Relaxed crystal structures

LaOsGe (P4/nmm), relaxed in PBE:
{"group": "P4/nmm", "origin": 2, "cell": {"a": 4.338, "c": 7.165}, "sites": [["La", "2c", 0.25, 0.25, 0.3102], ["Os", "2a", 0.75, 0.25, 0], ["Ge", "2c", 0.25, 0.25, 0.8137]]}

LaIrGe (P4/nmm), relaxed in PBE:
{"group": "P4/nmm", "origin": 2, "cell": {"a": 4.221, "c": 7.505}, "sites": [["La", "2c", 0.25, 0.25, 0.3141], ["Ir", "2a", 0.75, 0.25, 0], ["Ge", "2c", 0.25, 0.25, 0.8053]]}

LaIrGa (P4/nmm), relaxed in PBE:
{"group": "P4/nmm", "origin": 2, "cell": {"a": 4.344, "c": 7.242}, "sites": [["La", "2c", 0.25, 0.25, 0.3076], ["Ir", "2a", 0.75, 0.25, 0], ["Ga", "2c", 0.25, 0.25, 0.8072]]}

LaIrAl (P4/nmm), relaxed in PBE:
{"group": "P4/nmm", "origin": 2, "cell": {"a": 4.351, "c": 7.335}, "sites": [["La", "2c", 0.25, 0.25, 0.3119], ["Ir", "2a", 0.75, 0.25, 0], ["Al", "2c", 0.25, 0.25, 0.824]]}

LaIrAl (P4/nmm), relaxed in PBE:
{"group": "P4/nmm", "origin": 2, "cell": {"a": 4.176, "c": 7.545}, "sites": [["La", "2c", 0.25, 0.25, 0.3327], ["Al", "2a", 0.75, 0.25, 0], ["Ir", "2c", 0.25, 0.25, 0.7955]]}

LaScIr (P4/nmm), relaxed in PBE:
{"group": "P4/nmm", "origin": 2, "cell": {"a": 4.594, "c": 6.846}, "sites": [["La", "2c", 0.25, 0.25, 0.3703], ["Sc", "2a", 0.75, 0.25, 0], ["Ir", "2c", 0.25, 0.25, 0.7763]]}

LaHfIr (P4/nmm), relaxed in PBE:
{"group": "P4/nmm", "origin": 2, "cell": {"a": 4.653, "c": 6.871}, "sites": [["La", "2c", 0.25, 0.25, 0.3749], ["Hf", "2a", 0.75, 0.25, 0], ["Ir", "2c", 0.25, 0.25, 0.7998]]}

LuHfIr (P4/nmm), relaxed in PBE:
{"group": "P4/nmm", "origin": 2, "cell": {"a": 4.508, "c": 6.704}, "sites": [["Lu", "2c", 0.25, 0.25, 0.3675], ["Hf", "2a", 0.75, 0.25, 0], ["Ir", "2c", 0.25, 0.25, 0.7834]]}

YTiIr (P4/nmm), relaxed in PBE:
{"group": "P4/nmm", "origin": 2, "cell": {"a": 4.37, "c": 6.639}, "sites": [["Y", "2c", 0.25, 0.25, 0.3572], ["Ti", "2a", 0.75, 0.25, 0], ["Ir", "2c", 0.25, 0.25, 0.7981]]}

YTaOs (P4/nmm), relaxed in PBE:
{"group": "P4/nmm", "origin": 2, "cell": {"a": 4.456, "c": 6.752}, "sites": [["Y", "2c", 0.25, 0.25, 0.3569], ["Ta", "2a", 0.75, 0.25, 0], ["Os", "2c", 0.25, 0.25, 0.8011]]}

YTiOs (P4/nmm), relaxed in PBE:
{"group": "P4/nmm", "origin": 2, "cell": {"a": 4.269, "c": 6.888}, "sites": [["Y", "2c", 0.25, 0.25, 0.3539], ["Ti", "2a", 0.75, 0.25, 0], ["Os", "2c", 0.25, 0.25, 0.7928]]}
